Relaxed structures: Na2HgSnSe4

Films of Na2HgSnSe4 with (100) faces were cut to different thicknesses. Each has the bulk's composition, and bare surfaces. The in-plane lattice was held at the bulk's, and all atoms relaxed.

Na2HgSnSe4 (I-4), relaxed in HSE06:
{"group": "I-4", "cell": {"a": 6.67, "c": 11.214}, "sites": [["Hg", "2b", 0, 0, 0.5], ["Na", "2a", 0, 0, 0], ["Na", "2d", 0, 0.5, 0.75], ["Se", "8g", 0.2136, 0.2634, 0.373], ["Sn", "2c", 0, 0.5, 0.25]]}

The (100) surface of Na2HgSnSe4 (I-4), 6.7 Å film, relaxed in HSE06:
16
Lattice="11.2171 0 0 0 6.6688 0 0 0 19.5654" pbc="T T F"
Se 9.085 5.139 5.706
Hg 9.485 3.16 7.069
Se 6.039 1.012 7.168
Sn 8.024 6.327 7.692
Se 9.813 1.333 8.675
Na 4.718 5.794 8.909
Na 6.918 2.272 9.607
Se 2.003 4.968 9.751
Se 7.612 5.035 9.814
Na 1.309 1.062 9.958
Na 10.327 4.209 10.657
Se 4.205 2.001 10.89
Sn 2.416 3.676 11.873
Se 0.43 2.322 12.398
Hg 3.877 0.175 12.496
Se 3.476 4.864 13.859

The (100) surface of Na2HgSnSe4 (I-4), 6.7 Å film, relaxed in PBEsol:
16
Lattice="10.7385 0 0 0 6.7316 0 0 0 19.5654" pbc="T T F"
Se 9.173 5.31 5.997
Se 5.763 0.977 6.915
Hg 9.315 3.344 7.421
Sn 7.709 6.458 7.748
Na 4.317 5.956 8.702
Se 9.266 1.473 9.006
Na 6.426 2.468 9.288
Se 1.724 4.929 9.736
Se 7.093 5.169 9.829
Na 1.057 0.898 10.277
Se 3.897 1.893 10.56
Na 9.686 4.141 10.864
Sn 2.339 3.639 11.817
Hg 3.946 0.022 12.144
Se 0.393 2.389 12.65
Se 3.803 4.787 13.568

The (100) surface of Na2HgSnSe4 (I-4), 6.7 Å film, relaxed in r2SCAN:
16
Lattice="10.9106 0 0 0 6.7276 0 0 0 19.5654" pbc="T T F"
Se 9.094 5.287 5.836
Se 5.862 1.05 7.014
Hg 9.358 3.3 7.227
Sn 7.814 6.458 7.71
Se 9.497 1.449 8.842
Na 4.474 5.954 8.808
Na 6.626 2.404 9.448
Se 1.828 4.942 9.762
Se 7.284 5.15 9.803
Na 1.17 0.96 10.117
Se 4.042 1.915 10.723
Na 9.929 4.137 10.757
Sn 2.359 3.634 11.856
Hg 3.902 0.064 12.338
Se 0.407 2.313 12.552
Se 3.639 4.805 13.729

The (100) surface of Na2HgSnSe4 (I-4), 10.1 Å film, relaxed in HSE06:
24
Lattice="11.2171 0 0 0 6.6688 0 0 0 22.9311" pbc="T T F"
Se 6.821 1.244 6.356
Na 7.391 3.885 6.93
Se 9.867 5.425 7.119
Na 4.561 0.221 7.814
Sn 8.107 0.245 8.238
Hg 10.347 3.717 8.989
Se 6.469 5.329 9.344
Se 1.446 4.795 9.828
Se 4.349 2.029 10.037
Se 9.187 1.718 10.069
Hg 4.794 0 11.466
Na 11.189 0 11.466
Sn 2.665 3.334 11.466
Na 6.91 3.334 11.466
Se 4.349 4.64 12.894
Se 9.187 4.95 12.862
Se 1.446 1.873 13.103
Se 6.469 1.34 13.587
Hg 10.347 2.952 13.942
Sn 8.107 6.424 14.693
Na 4.561 6.447 15.117
Se 9.867 1.244 15.812
Na 7.391 2.784 16.001
Se 6.821 5.425 16.575

The (100) surface of Na2HgSnSe4 (I-4), 10.1 Å film, relaxed in PBEsol:
24
Lattice="10.7385 0 0 0 6.7316 0 0 0 22.9311" pbc="T T F"
Se 6.263 1.182 6.482
Na 7.027 3.783 7.055
Se 9.453 5.444 7.059
Na 4.062 6.64 8.044
Sn 7.724 0.211 8.238
Hg 9.932 3.755 8.938
Se 6.222 5.292 9.445
Se 1.478 4.846 9.804
Se 8.885 1.709 10.026
Se 4.29 2.023 9.986
Na 0.093 0 11.466
Hg 4.747 0 11.466
Sn 2.69 3.366 11.466
Na 6.768 3.366 11.466
Se 4.29 4.709 12.945
Se 8.885 5.023 12.905
Se 1.478 1.885 13.127
Se 6.222 1.439 13.486
Hg 9.932 2.977 13.993
Sn 7.724 6.521 14.693
Na 4.062 0.091 14.888
Se 9.453 1.288 15.872
Na 7.027 2.948 15.876
Se 6.263 5.55 16.449

The (100) surface of Na2HgSnSe4 (I-4), 10.1 Å film, relaxed in r2SCAN:
24
Lattice="10.9106 0 0 0 6.7276 0 0 0 22.9311" pbc="T T F"
Se 6.515 1.245 6.406
Na 7.183 3.891 6.919
Se 9.645 5.494 7.088
Na 4.272 0.067 7.905
Sn 7.865 0.236 8.232
Hg 10.029 3.755 8.948
Se 6.309 5.307 9.349
Se 1.466 4.844 9.821
Se 4.309 2.031 10.009
Se 8.977 1.716 10.063
Na 0.042 0 11.466
Hg 4.669 0 11.466
Sn 2.664 3.364 11.466
Na 6.781 3.364 11.466
Se 4.309 4.697 12.923
Se 8.977 5.012 12.868
Se 1.466 1.883 13.11
Se 6.309 1.421 13.582
Hg 10.029 2.972 13.983
Sn 7.865 6.492 14.699
Na 4.272 6.661 15.026
Se 9.645 1.234 15.843
Na 7.183 2.836 16.012
Se 6.515 5.482 16.525

The (100) surface of Na2HgSnSe4 (I-4), 13.5 Å film, relaxed in HSE06:
32
Lattice="11.2171 0 0 0 6.6688 0 0 0 26.2968" pbc="T T F"
Se 6.479 1.1 6.62
Se 9.594 5.273 6.957
Na 7.147 3.708 7.293
Sn 8.089 0.202 8.274
Na 4.373 0.025 8.381
Hg 10.665 3.779 8.772
Se 1.721 4.834 9.624
Se 9.499 1.701 9.822
Se 6.666 5.351 9.766
Se 4.708 2.165 10.325
Na 0.007 6.538 11.265
Na 7.593 3.199 11.484
Sn 2.836 3.437 11.456
Hg 5.264 0.032 11.786
Se 1.237 1.986 12.719
Se 9.468 4.978 13.119
Se 3.859 5.026 13.177
Se 6.846 1.348 13.578
Hg 10.873 3.302 14.51
Na 1.984 0.136 14.813
Sn 8.445 6.567 14.84
Na 5.615 3.465 15.032
Se 10.317 1.169 15.971
Se 3.891 1.633 16.475
Se 1.057 4.652 16.531
Se 7.329 5.17 16.673
Hg 5.057 6.224 17.525
Na 9.982 3.31 17.916
Sn 2.48 3.132 18.023
Na 1.538 6.295 19.004
Se 3.985 4.73 19.339
Se 0.87 2.234 19.677

The (100) surface of Na2HgSnSe4 (I-4), 13.5 Å film, relaxed in PBEsol:
32
Lattice="10.7385 0 0 0 6.7316 0 0 0 26.2968" pbc="T T F"
Se 6.088 1.047 6.691
Se 9.177 5.257 6.917
Na 6.767 3.649 7.393
Sn 7.743 0.147 8.299
Na 4.055 6.637 8.48
Hg 10.154 3.738 8.734
Se 1.696 4.835 9.536
Se 9.203 1.624 9.844
Se 6.429 5.301 9.843
Se 4.626 2.152 10.287
Na 0.101 6.441 11.303
Sn 2.754 3.449 11.415
Na 7.315 3.093 11.548
Hg 5.071 6.725 11.737
Se 1.072 2.037 12.628
Se 9.025 5.006 13.136
Se 3.656 5.092 13.161
Se 6.442 1.329 13.668
Hg 10.44 3.372 14.56
Na 1.946 0.273 14.749
Sn 8.123 6.648 14.882
Na 5.47 3.656 14.994
Se 9.995 1.214 16.01
Se 3.834 1.742 16.452
Se 1.06 4.797 16.453
Se 7.065 5.262 16.761
Hg 4.785 6.36 17.563
Na 9.425 3.46 17.817
Sn 2.374 3.219 17.998
Na 1.398 6.449 18.904
Se 3.807 4.84 19.38
Se 0.719 2.319 19.606

The (100) surface of Na2HgSnSe4 (I-4), 13.5 Å film, relaxed in r2SCAN:
32
Lattice="10.9106 0 0 0 6.7276 0 0 0 26.2968" pbc="T T F"
Se 6.235 1.129 6.598
Se 9.383 5.364 6.912
Na 6.973 3.712 7.335
Sn 7.847 0.211 8.234
Na 4.167 6.711 8.39
Hg 10.332 3.819 8.751
Se 1.719 4.896 9.606
Se 9.23 1.729 9.815
Se 6.489 5.384 9.75
Se 4.644 2.177 10.288
Na 0.034 6.606 11.219
Sn 2.793 3.475 11.448
Na 7.361 3.245 11.51
Hg 5.074 0.054 11.772
Se 1.209 1.997 12.694
Se 9.25 5.041 13.09
Se 3.795 5.05 13.207
Se 6.664 1.367 13.602
Hg 10.529 3.31 14.525
Na 1.906 0.119 14.787
Sn 8.248 6.616 14.849
Na 5.489 3.486 15.078
Se 10.099 1.187 16.009
Se 3.775 1.635 16.482
Se 1.034 4.707 16.547
Se 7.174 5.196 16.69
Hg 4.877 6.272 17.546
Na 9.622 3.38 17.906
Sn 2.392 3.153 18.063
Na 1.518 6.38 18.962
Se 3.927 4.727 19.385
Se 0.78 2.234 19.699

The (100) surface of Na2HgSnSe4 (I-4), 16.8 Å film, relaxed in HSE06:
40
Lattice="11.2171 0 0 0 6.6688 0 0 0 29.6625" pbc="T T F"
Se 6.357 1.046 6.761
Se 9.469 5.236 6.891
Na 7.083 3.621 7.495
Sn 8.07 0.17 8.313
Na 4.304 6.541 8.521
Hg 10.686 3.818 8.65
Se 1.697 4.842 9.606
Se 9.584 1.702 9.729
Se 6.782 5.32 9.924
Se 4.569 2.155 10.295
Na 0.161 0.013 11.206
Sn 2.791 3.475 11.484
Na 8.21 3.45 11.663
Hg 5.389 0.123 11.813
Se 1.215 2.062 12.859
Se 3.816 5.14 13.117
Se 9.95 5.216 13.349
Se 7.041 1.503 13.414
Na 1.952 0 14.831
Sn 8.476 0 14.831
Na 5.305 3.334 14.831
Hg 11.088 3.334 14.831
Se 7.041 5.165 16.249
Se 9.95 1.453 16.313
Se 3.816 1.529 16.546
Se 1.215 4.606 16.803
Hg 5.389 6.545 17.849
Na 8.21 3.219 18
Sn 2.791 3.194 18.178
Na 0.161 6.655 18.456
Se 4.569 4.513 19.368
Se 6.782 1.348 19.739
Se 9.584 4.967 19.933
Se 1.697 1.827 20.056
Hg 10.686 2.851 21.013
Na 4.304 0.128 21.142
Sn 8.07 6.499 21.35
Na 7.083 3.047 22.168
Se 9.469 1.433 22.772
Se 6.357 5.622 22.901

The (100) surface of Na2HgSnSe4 (I-4), 16.8 Å film, relaxed in PBEsol:
40
Lattice="10.7385 0 0 0 6.7316 0 0 0 29.6625" pbc="T T F"
Se 6.028 1.062 6.82
Se 9.05 5.267 6.905
Na 6.658 3.654 7.585
Sn 7.725 0.163 8.383
Na 4.034 6.672 8.622
Hg 10.127 3.763 8.652
Se 1.691 4.815 9.459
Se 9.272 1.65 9.83
Se 6.48 5.338 10.004
Se 4.581 2.246 10.348
Na 0.39 6.639 11.179
Sn 2.722 3.558 11.443
Na 7.934 3.463 11.721
Hg 5.159 0.121 11.846
Se 1.099 2.129 12.764
Se 3.514 5.297 13.138
Se 9.658 5.301 13.348
Se 6.72 1.555 13.459
Na 1.48 0 14.831
Sn 8.141 0 14.831
Na 4.9 3.366 14.831
Hg 10.672 3.366 14.831
Se 6.72 5.176 16.204
Se 9.658 1.431 16.315
Se 3.514 1.435 16.525
Se 1.099 4.602 16.899
Hg 5.159 6.61 17.817
Na 7.934 3.268 17.942
Sn 2.722 3.173 18.219
Na 0.39 0.093 18.483
Se 4.581 4.486 19.315
Se 6.48 1.394 19.658
Se 9.272 5.082 19.832
Se 1.691 1.917 20.204
Na 4.034 0.059 21.04
Hg 10.127 2.968 21.01
Sn 7.725 6.568 21.28
Na 6.658 3.078 22.078
Se 9.05 1.464 22.758
Se 6.028 5.669 22.842

The (100) surface of Na2HgSnSe4 (I-4), 16.8 Å film, relaxed in r2SCAN:
40
Lattice="10.9106 0 0 0 6.7276 0 0 0 29.6625" pbc="T T F"
Se 6.123 1.075 6.719
Se 9.225 5.3 6.831
Na 6.881 3.615 7.566
Sn 7.826 0.17 8.263
Na 4.127 6.627 8.529
Hg 10.357 3.843 8.618
Se 1.687 4.906 9.566
Se 9.311 1.724 9.713
Se 6.591 5.376 9.918
Se 4.531 2.206 10.29
Na 0.189 0.019 11.158
Sn 2.748 3.545 11.471
Na 8.004 3.503 11.664
Hg 5.203 0.144 11.827
Se 1.176 2.089 12.808
Se 3.68 5.213 13.164
Se 9.771 5.291 13.331
Se 6.882 1.538 13.42
Na 1.691 0 14.831
Sn 8.283 0 14.831
Na 5.155 3.364 14.831
Hg 10.82 3.364 14.831
Se 6.882 5.19 16.243
Se 9.771 1.436 16.332
Se 3.68 1.515 16.498
Se 1.176 4.639 16.854
Hg 5.203 6.584 17.835
Na 8.004 3.225 17.999
Sn 2.748 3.183 18.192
Na 0.189 6.708 18.505
Se 4.531 4.522 19.372
Se 6.591 1.352 19.745
Se 9.311 5.004 19.95
Se 1.687 1.822 20.096
Hg 10.357 2.884 21.044
Na 4.127 0.1 21.134
Sn 7.826 6.557 21.399
Na 6.881 3.113 22.097
Se 9.225 1.428 22.831
Se 6.123 5.653 22.944
